Relaxed surfaces of Li4Ba2SrBi4 (Immm)

Miller indices refer to the conventional cell with roughly a = 5.1 Å, b = 7.6 Å, c = 16.5 Å. A slab's termination, or an adsorbate's site, needn't be the most stable one. Unless it was free, the lattice is the bulk crystal's, which may come from another functional.

A (121) slab with H added as an adsorbate (6 Ba, 12 Bi, 1 H, 12 Li and 3 Sr atoms), relaxed in RPBE with the first 20 atoms held:
34
Lattice="9.6343 0 0 -3.6951 11.5216 0 0 0 23.7125" pbc="T T F"
Li 1.311 8.406 6.778
Bi 0.973 1.115 7.23
Bi 2.152 11.063 7.18
Ba 0.236 4.668 7.311
Li 7.851 1.483 7.618
Bi 3.466 6.387 7.571
Sr 5.277 9.594 7.584
Li 6.324 5.8 7.847
Li -0.687 10.645 7.753
Ba 4.134 2.614 7.853
Bi -1.321 7.823 8.194
Bi 7.207 3.568 9.663
Li 6.352 0.615 9.884
Bi 2.415 5.029 10.194
Ba 1.738 8.721 10.153
Sr 0.695 1.967 10.606
Li -0.55 5.877 10.598
Li -1.755 9.578 10.615
Bi 4.915 10.426 11.018
Ba 5.591 6.734 11.059
Li 4.689 3.247 11.319
Bi 3.842 0.351 11.61
H 4.368 4.722 12.638
Bi -1.002 7.604 13.026
Ba 6.931 1.203 13.344
Li 8.04 4.741 13.355
Li 1.007 9.606 13.381
Sr 1.966 5.834 13.624
Bi 3.871 9.015 13.642
Li 3.142 2.363 13.667
Ba -2.532 10.766 13.89
Bi 0.405 2.788 14.012
Bi 5.192 4.358 14.313
Li 6.079 7.115 14.443

A (121) slab with OH added as an adsorbate (6 Ba, 12 Bi, 1 H, 12 Li, 1 O and 3 Sr atoms), relaxed in RPBE with the first 20 atoms held:
35
Lattice="9.6343 0 0 -3.6951 11.5216 0 0 0 23.7125" pbc="T T F"
Li 1.311 8.406 6.778
Bi 0.973 1.115 7.23
Bi 2.152 11.063 7.18
Ba 0.236 4.668 7.311
Li 7.851 1.483 7.618
Bi 3.466 6.387 7.571
Sr 5.277 9.594 7.584
Li 6.324 5.8 7.847
Li -0.687 10.645 7.753
Ba 4.134 2.614 7.853
Bi -1.321 7.823 8.194
Bi 7.207 3.568 9.663
Li 6.352 0.615 9.884
Bi 2.415 5.029 10.194
Ba 1.738 8.721 10.153
Sr 0.695 1.967 10.606
Li -0.55 5.877 10.598
Li -1.755 9.578 10.615
Bi 4.915 10.426 11.018
Ba 5.591 6.734 11.059
Bi 3.752 0.391 10.954
Li 4.557 3.255 11.346
Bi -0.943 7.593 12.995
Li 8.065 4.71 13.316
Ba 6.845 1.186 13.372
Sr 2.09 5.78 13.606
Bi 3.852 9.018 13.602
Li 0.868 9.984 13.6
Bi 0.499 2.72 13.95
Li 3.402 1.909 14.048
Bi 5.202 4.28 14.001
Ba -2.42 10.737 13.951
Li 6.041 6.962 14.416
O 3.912 0.042 14.553
H 0.404 11.519 15.506

A (121) slab (6 Ba, 12 Bi, 12 Li and 3 Sr atoms), relaxed in RPBE with the first 20 atoms held:
33
Lattice="9.6343 0 0 -3.6951 11.5216 0 0 0 23.7125" pbc="T T F"
Li 1.311 8.406 6.778
Bi 0.973 1.115 7.23
Bi 2.152 11.063 7.18
Ba 0.236 4.668 7.311
Li 7.851 1.483 7.618
Bi 3.466 6.387 7.571
Sr 5.277 9.594 7.584
Li 6.324 5.8 7.847
Li -0.687 10.645 7.753
Ba 4.134 2.614 7.853
Bi -1.321 7.823 8.194
Bi 7.207 3.568 9.663
Li 6.352 0.615 9.884
Bi 2.415 5.029 10.194
Ba 1.738 8.721 10.153
Sr 0.695 1.967 10.606
Li -0.55 5.877 10.598
Li -1.755 9.578 10.615
Bi 4.915 10.426 11.018
Ba 5.591 6.734 11.059
Li 4.67 3.315 11.333
Bi 3.818 0.365 11.552
Bi -0.989 7.622 13.02
Ba 6.89 1.305 13.367
Li 0.993 9.649 13.364
Li 8.023 4.802 13.46
Li 3.18 2.433 13.604
Sr 2.053 5.857 13.635
Bi 3.849 9.061 13.634
Ba -2.544 10.771 13.906
Bi 0.417 2.803 13.985
Bi 5.178 4.382 14.033
Li 6.012 7.041 14.431
